Relaxed structures from a DFT study of Sc on C's site at the intrinsic stacking fault on (111) in C (Fd-3m)

They can include metastable forms, forms that only their symmetry keeps from distorting, and reference structures, such as a clean host or a free molecule. Many lattices were held, and may come from another functional. Learned potentials proposed many of the starting structures, and made any amorphous part.

A periodic cell with the fault and a point defect at one site (263 C and 1 Sc atoms, charge -1), relaxed in r2SCAN:
264
Lattice="7.5537 -4.3611 0 0 8.7223 0 0 0 22.6721" pbc="T T T"
C 6.294 -2.18 1.502
C 0.003 0.001 1.498
C 2.519 0 1.504
C 5.034 0.001 1.498
C 1.26 2.18 1.504
C 3.777 2.18 1.504
C 6.296 2.181 1.502
C -0.001 4.362 1.502
C 2.519 4.359 1.498
C 5.037 4.362 1.502
C 1.26 6.54 1.502
C 3.777 6.54 1.502
C 5.036 -2.907 2.015
C 1.26 -0.727 2.014
C 3.777 -0.727 2.014
C 6.29 -0.724 2.01
C 0.001 1.454 2.015
C 2.518 1.454 2.02
C 5.036 1.453 2.015
C 1.26 3.634 2.014
C 3.777 3.634 2.015
C 6.301 3.637 2.01
C 0 5.815 2.015
C 2.518 5.808 2.01
C 6.287 -0.722 3.542
C 6.304 3.639 3.542
C 2.518 5.805 3.542
C 5.036 -2.907 3.555
C 7.552 -2.905 3.552
C 3.776 -0.73 3.552
C 2.518 1.454 3.563
C 5.039 1.456 3.552
C 1.256 3.635 3.552
C 3.781 3.635 3.552
C 0 5.815 3.555
C 1.261 7.992 3.552
C 7.537 -1.443 4.047
C 5.054 2.918 4.047
C 2.518 7.248 4.047
C 6.298 -3.632 4.066
C 5.033 -1.453 4.066
C 1.259 0.726 4.074
C 3.778 0.726 4.074
C 6.293 0.729 4.066
C 2.518 2.909 4.075
C 1.258 5.085 4.066
C 3.778 5.085 4.066
C 0.004 7.269 4.066
C 6.296 -3.629 5.61
C 5.032 -1.456 5.61
C 7.529 -1.439 5.568
C 1.252 0.723 5.618
C 3.784 0.723 5.618
C 6.295 0.732 5.61
C 2.518 2.916 5.618
C 5.062 2.922 5.568
C 1.255 5.085 5.61
C 3.782 5.085 5.61
C 2.519 7.239 5.568
C 0.005 7.266 5.61
C 6.283 -2.176 6.121
C 2.518 -0.06 6.102
C 0 0 6.129
C 5.037 0 6.129
C 7.544 0.009 6.121
C 1.208 2.21 6.102
C 3.829 2.211 6.102
C 6.308 2.185 6.121
C 2.518 4.362 6.129
C 5.047 4.37 6.121
C 1.257 6.528 6.121
C 3.78 6.528 6.121
C 2.518 -0.343 7.556
C 0.963 2.352 7.557
C 4.074 2.352 7.556
C 6.248 -2.175 7.683
C 0.006 0.003 7.674
C 5.031 0.003 7.674
C 7.526 0.038 7.683
C 6.342 2.186 7.683
C 2.518 4.355 7.674
C 5.064 4.399 7.684
C 1.24 6.498 7.683
C 3.796 6.499 7.683
Sc 2.518 1.453 8.138
C 5.036 -2.908 8.192
C 7.501 -2.881 8.179
C 3.78 -0.786 8.179
C 6.279 -0.718 8.195
C 5.089 1.481 8.178
C 6.311 3.644 8.195
C 1.21 3.666 8.179
C 3.827 3.666 8.178
C 0 5.815 8.192
C 2.518 5.796 8.195
C 1.256 7.936 8.179
C 5.036 -2.908 9.743
C 1.267 -0.732 9.748
C 3.769 -0.731 9.748
C 6.286 -0.722 9.744
C 0 1.462 9.748
C 5.036 1.462 9.747
C 1.251 3.63 9.748
C 3.785 3.63 9.748
C 6.304 3.639 9.744
C 0 5.815 9.743
C 2.518 5.804 9.744
C 2.518 1.454 10.04
C 6.298 -3.63 10.264
C 5.031 -1.454 10.264
C 7.549 -1.451 10.266
C 1.259 0.726 10.319
C 3.777 0.727 10.318
C 6.292 0.731 10.264
C 2.518 2.908 10.318
C 5.041 2.91 10.266
C 1.257 5.083 10.264
C 3.779 5.083 10.264
C 0.005 7.268 10.264
C 2.518 7.263 10.266
C 2.518 -1.453 11.836
C 5.037 -1.456 11.834
C 6.297 0.726 11.834
C 0.001 2.907 11.836
C 5.035 2.906 11.836
C 7.553 2.905 11.834
C 1.258 5.09 11.834
C 3.778 5.09 11.834
C 6.292 5.087 11.834
C 1.235 0.713 11.875
C 3.801 0.712 11.875
C 2.518 2.935 11.875
C 5.036 -2.908 12.354
C 7.545 -2.909 12.37
C 3.782 -0.733 12.37
C 6.296 -0.728 12.355
C 2.518 1.454 12.386
C 5.044 1.452 12.37
C 1.256 3.642 12.37
C 3.779 3.642 12.37
C 6.293 3.633 12.355
C 0 5.814 12.354
C 2.518 5.816 12.355
C 1.253 7.989 12.37
C 5.036 -2.908 13.919
C 7.549 -2.906 13.927
C 3.778 -0.733 13.927
C 6.293 -0.727 13.919
C 2.518 1.453 13.933
C 5.041 1.455 13.927
C 1.254 3.637 13.927
C 3.781 3.637 13.927
C 6.296 3.634 13.919
C 0 5.815 13.919
C 2.518 5.813 13.92
C 1.258 7.99 13.927
C 5.036 -1.456 14.44
C 7.551 -1.453 14.442
C 1.257 0.725 14.444
C 3.779 0.725 14.444
C 6.296 0.727 14.44
C 2.518 2.909 14.444
C 5.038 2.908 14.442
C 1.258 5.089 14.439
C 3.778 5.089 14.44
C 6.293 5.088 14.44
C -0.001 7.267 14.439
C 2.518 7.265 14.442
C 5.037 -1.455 15.976
C 7.553 -1.453 15.977
C 1.258 0.726 15.977
C 3.778 0.726 15.978
C 6.296 0.726 15.976
C 2.518 2.908 15.978
C 5.037 2.908 15.977
C 7.553 2.906 15.976
C 1.259 5.089 15.976
C 3.777 5.089 15.976
C 6.294 5.087 15.976
C 2.518 7.267 15.977
C 3.777 -2.181 16.49
C 6.295 -2.181 16.49
C 2.518 -0.001 16.489
C 5.037 -0.001 16.489
C 1.258 2.18 16.489
C 3.778 2.18 16.489
C 6.295 2.18 16.49
C 0 4.361 16.49
C 2.518 4.362 16.489
C 5.036 4.361 16.49
C 7.553 4.36 16.489
C 1.258 6.541 16.49
C 3.777 -2.181 18.026
C 6.295 -2.181 18.026
C 2.518 -0.001 18.026
C 5.036 -0.001 18.026
C 1.259 2.18 18.026
C 3.777 2.18 18.026
C 6.295 2.18 18.026
C 0 4.361 18.026
C 2.518 4.361 18.026
C 5.036 4.361 18.026
C 1.259 6.541 18.026
C 0 8.721 18.026
C 5.036 -2.908 18.539
C 1.259 -0.727 18.538
C 3.777 -0.727 18.539
C 6.295 -0.728 18.539
C 0 1.453 18.538
C 2.518 1.453 18.538
C 5.036 1.453 18.539
C 1.259 3.634 18.539
C 3.777 3.634 18.538
C 6.295 3.634 18.539
C 0 5.814 18.539
C 2.518 5.815 18.539
C 5.036 -2.908 20.075
C 1.259 -0.727 20.075
C 3.777 -0.727 20.075
C 6.295 -0.727 20.075
C 0.001 1.453 20.075
C 2.518 1.453 20.074
C 5.036 1.453 20.075
C 1.26 3.634 20.075
C 3.777 3.634 20.075
C 6.295 3.634 20.076
C 0 5.814 20.075
C 2.518 5.815 20.075
C 6.295 -3.635 20.588
C 2.518 -1.454 20.588
C 5.036 -1.454 20.587
C 1.26 0.727 20.587
C 3.777 0.727 20.587
C 6.295 0.726 20.587
C 0.001 2.907 20.588
C 2.518 2.907 20.587
C 5.036 2.907 20.588
C 1.259 5.088 20.588
C 3.777 5.088 20.587
C 0 7.268 20.588
C 6.295 -3.634 22.124
C 2.518 -1.454 22.125
C 5.036 -1.454 22.124
C 1.26 0.727 22.124
C 3.777 0.727 22.124
C 6.295 0.727 22.124
C 0.001 2.907 22.125
C 2.518 2.907 22.124
C 5.036 2.907 22.125
C 1.259 5.088 22.124
C 3.777 5.088 22.124
C 0.001 7.268 22.124
C 3.777 -2.181 22.637
C 6.295 -2.181 22.637
C 0.002 0.001 22.635
C 2.518 0 22.638
C 5.035 0.001 22.635
C 1.26 2.18 22.638
C 3.777 2.18 22.638
C 6.295 2.18 22.637
C 0 4.361 22.637
C 2.518 4.36 22.635
C 5.036 4.361 22.637
C 1.259 6.541 22.637

A periodic cell with the fault and a point defect at one site (263 C and 1 Sc atoms, charge -1), relaxed in r2SCAN:
264
Lattice="7.5537 -4.3611 0 0 8.7223 0 0 0 22.6721" pbc="T T T"
Sc 0.003 -0.002 0.027
C 3.769 -2.176 1.518
C 6.288 -2.185 1.523
C 2.517 0.009 1.523
C 5.036 0 1.52
C 1.266 2.175 1.523
C 3.785 2.185 1.518
C 6.303 2.177 1.523
C 0 4.352 1.518
C 2.518 4.361 1.52
C 5.037 4.37 1.523
C 1.251 6.539 1.523
C 0 0.001 1.914
C 5.032 -2.904 2.036
C 3.774 -0.724 2.036
C 6.294 -0.731 2.036
C 2.523 1.457 2.036
C 5.04 1.456 2.036
C 1.26 3.63 2.036
C 3.78 3.637 2.036
C 0 5.81 2.036
C 2.514 5.817 2.036
C 1.267 -0.731 2.108
C 0 1.464 2.109
C 6.286 3.63 2.108
C 5.033 -2.905 3.586
C 1.292 -0.745 3.63
C 3.779 -0.728 3.587
C 6.295 -0.725 3.587
C 0 1.492 3.63
C 2.521 1.456 3.586
C 5.034 1.453 3.587
C 1.259 3.636 3.587
C 3.775 3.634 3.587
C 6.262 3.616 3.63
C 0 5.812 3.586
C 2.52 5.814 3.587
C 6.287 -3.629 4.116
C 2.533 -1.462 4.127
C 5.037 -1.452 4.099
C 1.267 0.732 4.116
C 3.778 0.726 4.098
C 6.294 0.727 4.099
C 0 2.925 4.127
C 2.517 2.909 4.099
C 5.021 2.899 4.126
C 1.26 5.088 4.098
C 3.776 5.087 4.099
C 0 7.26 4.116
C 6.291 -3.632 5.648
C 5.037 -1.453 5.642
C 1.263 0.729 5.648
C 3.777 0.726 5.642
C 6.294 0.728 5.642
C 2.517 2.908 5.642
C 1.26 5.089 5.642
C 3.777 5.088 5.642
C 0 7.265 5.648
C 2.528 -1.459 5.655
C 0 2.92 5.655
C 5.026 2.902 5.655
C 3.781 -2.183 6.163
C 6.295 -2.177 6.16
C 0 0 6.157
C 2.521 -0.001 6.16
C 5.036 0 6.155
C 1.26 2.184 6.16
C 3.773 2.178 6.162
C 6.292 2.179 6.16
C 0 4.367 6.163
C 2.518 4.361 6.155
C 5.033 4.36 6.16
C 1.262 6.54 6.16
C 3.78 -2.182 7.698
C 6.295 -2.179 7.697
C 0 0 7.694
C 2.52 0 7.697
C 5.036 0 7.694
C 1.26 2.182 7.697
C 3.774 2.179 7.698
C 6.294 2.18 7.696
C 0 4.365 7.698
C 2.518 4.361 7.694
C 5.035 4.361 7.696
C 1.26 6.541 7.697
C 5.037 -2.908 8.211
C 1.26 -0.727 8.208
C 3.778 -0.727 8.209
C 6.295 -0.725 8.209
C 0 1.454 8.208
C 2.518 1.453 8.211
C 5.035 1.453 8.209
C 1.259 3.636 8.209
C 3.776 3.634 8.209
C 6.295 3.634 8.208
C 0 5.816 8.211
C 2.519 5.814 8.209
C 5.037 -2.908 9.745
C 1.26 -0.727 9.744
C 3.778 -0.727 9.744
C 6.295 -0.726 9.744
C 0.001 1.454 9.743
C 2.518 1.454 9.745
C 5.036 1.453 9.744
C 1.26 3.635 9.744
C 3.777 3.634 9.744
C 6.295 3.634 9.743
C 0 5.816 9.745
C 2.519 5.814 9.744
C 6.296 -3.634 10.261
C 2.519 -1.454 10.26
C 5.037 -1.454 10.261
C 1.259 0.727 10.261
C 3.777 0.727 10.261
C 6.295 0.727 10.261
C 0.001 2.908 10.26
C 2.518 2.908 10.261
C 5.036 2.907 10.26
C 1.259 5.088 10.261
C 3.778 5.088 10.261
C 0 7.269 10.261
C 6.296 -3.634 11.819
C 2.518 -1.454 11.819
C 5.036 -1.454 11.819
C 1.259 0.727 11.819
C 3.777 0.727 11.819
C 6.295 0.727 11.819
C 0.001 2.907 11.819
C 2.518 2.907 11.819
C 5.037 2.907 11.819
C 1.259 5.088 11.819
C 3.777 5.088 11.819
C 0.001 7.269 11.819
C 5.037 -2.908 12.34
C 1.259 -0.727 12.339
C 3.777 -0.727 12.34
C 6.295 -0.727 12.339
C 0.001 1.453 12.339
C 2.518 1.454 12.34
C 5.037 1.454 12.339
C 1.26 3.634 12.339
C 3.778 3.634 12.339
C 6.296 3.634 12.339
C 0 5.815 12.34
C 2.518 5.815 12.34
C 5.037 -2.908 13.898
C 1.259 -0.727 13.897
C 3.777 -0.727 13.897
C 6.295 -0.727 13.897
C 0.001 1.453 13.897
C 2.519 1.453 13.898
C 5.037 1.454 13.897
C 1.26 3.634 13.897
C 3.778 3.634 13.897
C 6.296 3.634 13.897
C 0.001 5.815 13.898
C 2.518 5.815 13.897
C 6.296 -3.635 14.415
C 2.517 -1.453 14.413
C 5.036 -1.454 14.414
C 1.259 0.727 14.415
C 3.778 0.727 14.414
C 6.295 0.726 14.414
C 0.001 2.906 14.413
C 2.519 2.907 14.414
C 5.038 2.908 14.413
C 1.26 5.088 14.414
C 3.777 5.088 14.414
C 0.001 7.269 14.415
C 2.517 -1.453 15.946
C 5.035 -1.453 15.949
C 3.779 0.727 15.949
C 6.295 0.725 15.949
C 0.001 2.905 15.946
C 2.52 2.908 15.949
C 5.039 2.909 15.946
C 1.259 5.087 15.949
C 3.776 5.089 15.949
C 6.296 -3.634 15.951
C 1.26 0.727 15.951
C 0.001 7.269 15.952
C 3.772 -2.178 16.457
C 6.295 -2.181 16.461
C 0.001 0 16.467
C 2.519 0 16.461
C 5.036 0 16.463
C 1.26 2.181 16.461
C 3.783 2.184 16.457
C 6.295 2.18 16.461
C 0.001 4.355 16.457
C 2.519 4.361 16.462
C 5.036 4.361 16.461
C 1.26 6.541 16.461
C 3.769 -2.176 17.989
C 6.292 -2.18 17.998
C 0.001 0 18.008
C 2.521 0.003 17.998
C 5.036 0 18.001
C 1.263 2.181 17.998
C 3.786 2.185 17.989
C 6.296 2.177 17.998
C 0.001 4.351 17.989
C 2.518 4.361 18.001
C 5.034 4.364 17.998
C 1.259 6.538 17.998
C 5.02 -2.898 18.494
C 1.261 -0.728 18.518
C 3.775 -0.724 18.512
C 6.294 -0.73 18.512
C 0.001 1.455 18.518
C 2.536 1.464 18.494
C 5.04 1.454 18.512
C 1.261 3.631 18.512
C 3.78 3.637 18.512
C 6.294 3.633 18.518
C 0.001 5.795 18.493
C 2.515 5.815 18.512
C 5.014 -2.894 20.015
C 2.542 1.467 20.014
C 0.001 5.788 20.014
C 1.265 -0.73 20.059
C 3.777 -0.722 20.055
C 6.292 -0.73 20.055
C 0.001 1.46 20.059
C 5.041 1.452 20.055
C 1.263 3.631 20.055
C 3.778 3.639 20.055
C 6.29 3.631 20.059
C 2.514 5.813 20.055
C 6.251 -3.608 20.544
C 1.305 0.753 20.544
C 0.001 7.216 20.544
C 2.518 -1.453 20.573
C 5.027 -1.446 20.566
C 3.789 0.732 20.566
C 6.294 0.715 20.566
C 0.001 2.907 20.573
C 2.528 2.915 20.566
C 5.037 2.908 20.573
C 1.261 5.076 20.566
C 3.767 5.093 20.566
C 6.026 -3.479 21.999
C 1.531 0.884 21.998
C 0 6.955 21.998
C 2.513 -1.451 22.117
C 5.011 -1.419 22.128
C 3.82 0.732 22.128
C 6.278 0.688 22.128
C 0.001 2.902 22.117
C 2.543 2.942 22.128
C 5.041 2.91 22.117
C 1.276 5.049 22.128
C 3.735 5.093 22.128
C 3.763 -2.172 22.639
C 6.25 -2.153 22.621
C 2.565 0.026 22.621
C 5.036 0 22.637
C 6.294 2.128 22.621
C 1.305 2.208 22.621
C 3.792 2.189 22.639
C 0 4.344 22.639
C 2.518 4.361 22.637
C 4.99 4.386 22.622
C 1.26 6.489 22.621

A periodic cell with the fault and a point defect at one site (263 C and 1 Sc atoms, charge -1), relaxed in r2SCAN:
264
Lattice="7.5537 -4.3611 0 0 8.7223 0 0 0 22.6721" pbc="T T T"
C 3.778 -2.181 1.508
C 6.296 -2.181 1.509
C 0.001 -0.001 1.508
C 2.519 -0.001 1.508
C 5.037 -0.001 1.508
C 1.26 2.179 1.508
C 3.778 2.18 1.509
C 6.296 2.18 1.508
C 0.001 4.36 1.508
C 2.519 4.36 1.508
C 5.037 4.361 1.508
C 1.26 6.541 1.509
C 5.037 -2.908 2.022
C 1.26 -0.728 2.022
C 3.777 -0.727 2.021
C 6.296 -0.727 2.022
C 0.001 1.453 2.022
C 2.519 1.453 2.022
C 5.037 1.453 2.022
C 1.26 3.633 2.021
C 3.778 3.634 2.022
C 6.296 3.634 2.021
C 0.001 5.814 2.022
C 2.519 5.814 2.022
C 5.036 -2.908 3.56
C 1.26 -0.728 3.561
C 3.777 -0.727 3.558
C 6.295 -0.727 3.56
C 0.001 1.453 3.561
C 2.519 1.453 3.561
C 5.038 1.453 3.56
C 1.26 3.633 3.558
C 3.779 3.634 3.56
C 6.297 3.634 3.558
C 0.001 5.813 3.56
C 2.519 5.813 3.56
C 6.295 -3.635 4.073
C 5.034 -1.453 4.072
C 1.26 0.726 4.075
C 3.779 0.726 4.073
C 6.296 0.726 4.075
C 0.001 2.907 4.073
C 2.52 2.907 4.073
C 5.04 2.908 4.072
C 1.26 5.084 4.072
C 3.778 5.087 4.075
C 0.001 7.267 4.073
C 2.519 7.267 4.073
C 6.294 -3.634 5.611
C 5.033 -1.452 5.609
C 1.26 0.726 5.614
C 3.78 0.727 5.611
C 6.296 0.726 5.616
C -0.001 2.908 5.611
C 2.521 2.908 5.611
C 5.041 2.909 5.609
C 1.26 5.083 5.609
C 3.778 5.087 5.616
C 0.001 7.265 5.611
C 2.519 7.265 5.611
C 3.777 -2.181 6.128
C 6.288 -2.177 6.117
C 2.522 -0.002 6.124
C 5.036 0 6.128
C 1.26 2.183 6.124
C 3.787 2.184 6.117
C 6.297 2.18 6.128
C 0.001 4.359 6.128
C 2.519 4.359 6.128
C 5.038 4.361 6.128
C 7.552 4.359 6.124
C 1.26 6.531 6.117
C 6.284 -2.175 7.648
C 3.79 2.186 7.648
C 1.26 6.527 7.648
C 2.524 -0.004 7.659
C 5.036 0.001 7.672
C 1.26 2.185 7.659
C 6.298 2.18 7.672
C 0 4.358 7.672
C 2.52 4.358 7.672
C 5.038 4.362 7.672
C 7.55 4.357 7.659
C 3.776 6.541 7.672
C 5.035 -2.905 8.182
C 7.529 -2.893 8.151
C 3.777 -0.727 8.188
C 6.292 -0.727 8.182
C 2.546 1.468 8.151
C 5.04 1.456 8.182
C 1.26 3.631 8.188
C 3.782 3.634 8.182
C 6.298 3.634 8.188
C 0.003 5.81 8.182
C 2.518 5.81 8.182
C 1.26 7.964 8.151
C 5.036 -2.905 9.728
C 7.548 -2.904 9.677
C 3.775 -0.726 9.739
C 6.293 -0.729 9.728
C 2.527 1.457 9.677
C 5.038 1.456 9.728
C 1.26 3.629 9.739
C 3.782 3.632 9.728
C 6.3 3.635 9.739
C 0.004 5.811 9.728
C 2.517 5.811 9.728
C 1.26 7.985 9.677
C 1.261 0.726 9.955
C 6.295 -3.627 10.249
C 7.547 -1.458 10.249
C 3.78 0.735 10.249
C 6.296 0.726 10.245
C 2.528 2.903 10.249
C 3.778 5.087 10.245
C 0.009 7.262 10.249
C 2.512 7.262 10.249
C 5.031 -1.451 10.252
C 5.044 2.91 10.252
C 1.261 5.08 10.252
C 5.021 -1.446 11.822
C 7.502 -1.42 11.838
C 6.296 0.726 11.815
C 3.835 0.754 11.837
C 7.552 2.843 11.838
C 2.573 2.941 11.837
C 5.053 2.915 11.822
C 1.26 5.068 11.822
C 3.778 5.087 11.815
C 6.239 5.115 11.837
C 2.523 7.204 11.837
Sc 1.26 0.725 11.894
C 6.267 -0.684 12.337
C 7.532 1.405 12.337
C 5.09 1.456 12.337
C 3.808 3.677 12.337
C 2.543 5.766 12.337
C 4.985 5.817 12.337
C 3.772 -0.725 12.351
C 1.26 3.626 12.351
C 6.302 3.637 12.351
C 7.24 -2.727 12.479
C 2.835 1.634 12.479
C 1.26 7.63 12.479
C 7.487 -2.87 13.927
C 3.774 -0.726 13.919
C 6.286 -0.713 13.914
C 7.547 1.436 13.914
C 2.587 1.492 13.927
C 5.055 1.454 13.914
C 1.26 3.629 13.919
C 3.788 3.648 13.914
C 6.3 3.635 13.919
C 2.527 5.797 13.914
C 5.019 5.815 13.914
C 1.26 7.916 13.927
C 5.033 -1.452 14.43
C 1.26 0.726 14.399
C 6.296 0.726 14.439
C 5.041 2.909 14.43
C 1.26 5.082 14.43
C 3.778 5.087 14.439
C 7.543 -1.439 14.452
C 3.798 0.728 14.452
C 2.531 2.922 14.452
C 7.547 2.888 14.452
C 6.276 5.089 14.452
C 2.527 7.249 14.452
C 5.037 -1.454 15.975
C 7.552 -1.446 15.98
C 1.26 0.726 15.951
C 3.787 0.724 15.98
C 6.296 0.726 15.979
C 2.522 2.915 15.98
C 5.037 2.907 15.975
C 7.549 2.9 15.98
C 1.26 5.087 15.975
C 3.778 5.087 15.979
C 6.287 5.085 15.98
C 2.525 7.261 15.98
C 3.781 -2.183 16.494
C 6.294 -2.18 16.49
C 2.52 -0.002 16.48
C 5.04 -0.002 16.494
C 1.26 2.181 16.48
C 3.78 2.181 16.49
C 6.293 2.178 16.494
C 0.001 4.363 16.494
C 2.519 4.363 16.494
C 5.034 4.359 16.494
C 1.26 6.538 16.49
C 0 8.721 16.48
C 3.78 -2.182 18.03
C 6.295 -2.181 18.028
C 0.002 0 18.023
C 2.518 0 18.023
C 5.038 -0.002 18.03
C 1.26 2.179 18.023
C 3.778 2.18 18.028
C 6.294 2.179 18.03
C 0.001 4.362 18.03
C 2.519 4.362 18.03
C 5.035 4.359 18.03
C 1.26 6.54 18.028
C 5.037 -2.909 18.543
C 1.26 -0.727 18.538
C 3.778 -0.728 18.54
C 6.296 -0.728 18.543
C 0.001 1.453 18.538
C 2.519 1.453 18.537
C 5.037 1.452 18.543
C 1.26 3.633 18.54
C 3.777 3.633 18.543
C 6.296 3.634 18.54
C 0.001 5.815 18.543
C 2.519 5.815 18.543
C 5.037 -2.909 20.08
C 1.26 -0.727 20.077
C 3.778 -0.727 20.078
C 6.296 -0.728 20.08
C 0.002 1.453 20.077
C 2.519 1.453 20.077
C 5.037 1.453 20.08
C 1.26 3.633 20.078
C 3.778 3.633 20.08
C 6.297 3.634 20.078
C 0.001 5.814 20.08
C 2.519 5.814 20.08
C 6.297 -3.635 20.591
C 2.519 -1.454 20.591
C 5.037 -1.455 20.592
C 1.26 0.726 20.59
C 3.778 0.726 20.591
C 6.296 0.726 20.592
C 0.001 2.906 20.591
C 2.519 2.906 20.591
C 5.037 2.907 20.592
C 1.26 5.087 20.592
C 3.778 5.087 20.592
C 0.001 7.268 20.591
C 6.296 -3.635 22.129
C 2.519 -1.454 22.129
C 5.037 -1.454 22.13
C 1.26 0.726 22.129
C 3.778 0.726 22.129
C 6.296 0.726 22.13
C 0.001 2.906 22.129
C 2.519 2.906 22.129
C 5.037 2.907 22.13
C 1.26 5.087 22.13
C 3.778 5.087 22.13
C 0.001 7.268 22.129
C 3.778 -2.181 22.642
C 6.296 -2.181 22.643
C 0.001 -0.001 22.642
C 2.519 -0.001 22.642
C 5.037 -0.001 22.642
C 1.26 2.179 22.642
C 3.778 2.18 22.643
C 6.296 2.18 22.642
C 0.001 4.36 22.642
C 2.519 4.36 22.642
C 5.037 4.361 22.642
C 1.26 6.541 22.643
